Relaxed structures: Al0.125Ga0.875Sb/In0.1875Ga0.8125Sb on GaSb(001)

Each layer is strained to the substrate's lattice, and an alloy is one quasirandom cell.

A superlattice of the two layers (Al4Ga40In4Sb48), relaxed in r2SCAN:
96
Lattice="8.6394 0 0 0 8.6394 0 0 0 37.1604" pbc="T T T"
Ga 0.003 4.323 0.712
Al 0.001 8.636 0.707
Ga 4.316 8.637 0.711
Ga 4.318 4.323 0.756
Sb 6.472 8.631 2.249
Sb 2.166 0 2.258
Sb 2.15 4.32 2.268
Sb 6.49 4.327 2.26
Ga 2.159 2.159 3.798
Al 6.479 2.156 3.795
Ga 2.16 6.481 3.796
Ga 6.48 6.48 3.794
Sb 0.007 2.157 5.336
Sb 4.312 2.161 5.335
Sb 0 6.482 5.329
Sb 4.32 6.479 5.327
Ga 0.002 4.322 6.865
Ga 4.317 4.322 6.863
Ga 0.003 8.638 6.865
Ga 4.317 8.638 6.864
Sb 6.481 0 8.39
Sb 2.163 4.322 8.395
Sb 6.477 4.32 8.392
Sb 2.158 8.637 8.393
Ga 2.16 2.159 9.922
Ga 6.479 2.159 9.922
Ga 2.161 6.48 9.922
Ga 6.479 6.481 9.921
Sb 4.32 2.147 11.453
Sb 0 2.164 11.455
Sb 0.003 6.475 11.451
Sb 4.318 6.492 11.451
Ga 0.002 4.322 12.987
Ga 4.319 4.322 12.954
Al 0.002 8.636 13
Ga 4.318 8.637 13.01
Sb 2.18 4.319 14.5
Sb 6.462 4.322 14.494
Sb 6.477 8.629 14.547
Sb 2.164 0 14.554
Ga 2.181 2.183 16.062
Al 6.468 2.177 16.063
Ga 2.178 6.456 16.059
Ga 6.462 6.452 16.058
Sb 0.012 2.25 17.569
Sb 4.315 2.164 17.625
Sb 0.001 6.393 17.56
Sb 4.32 6.474 17.616
Ga 4.317 8.637 19.15
Ga 0.004 4.324 19.198
Ga 4.317 4.321 19.154
In 0.004 8.637 19.199
Sb 2.189 4.324 20.718
Sb 6.452 4.321 20.712
Sb 6.365 0.001 20.79
Sb 2.275 8.637 20.796
Ga 2.223 2.179 22.281
Ga 6.416 2.179 22.28
Ga 2.222 6.461 22.288
Ga 6.416 6.461 22.281
Sb 0 2.16 23.697
Sb 8.637 6.48 23.7
Sb 4.32 2.173 23.91
Sb 4.321 6.467 23.912
In 8.638 0.001 25.437
In 8.638 4.319 25.436
Ga 4.32 0.001 25.457
Ga 4.319 4.32 25.452
Sb 2.244 0.001 27.088
Sb 6.394 0.001 27.089
Sb 2.258 4.32 27.067
Sb 6.38 4.32 27.067
Ga 2.213 2.175 28.603
Ga 6.425 2.175 28.604
Ga 2.213 6.466 28.603
Ga 6.425 6.466 28.604
Sb 8.638 2.241 30.05
Sb -0.001 6.399 30.051
Sb 4.319 2.158 30.205
Sb 4.319 6.482 30.206
Ga 4.319 0.001 31.741
In 8.638 0.001 31.693
Ga -0.001 4.32 31.672
Ga 4.32 4.32 31.726
Sb 2.15 4.319 33.238
Sb 6.488 4.32 33.24
Sb 2.235 0.001 33.339
Sb 6.403 0.001 33.341
Ga 2.175 2.188 34.817
Ga 6.464 2.188 34.817
Ga 2.176 6.452 34.811
Ga 6.464 6.452 34.816
Sb 0 2.171 36.332
Sb 0.003 6.468 36.326
Sb 4.319 2.186 36.368
Sb 4.316 6.454 36.363
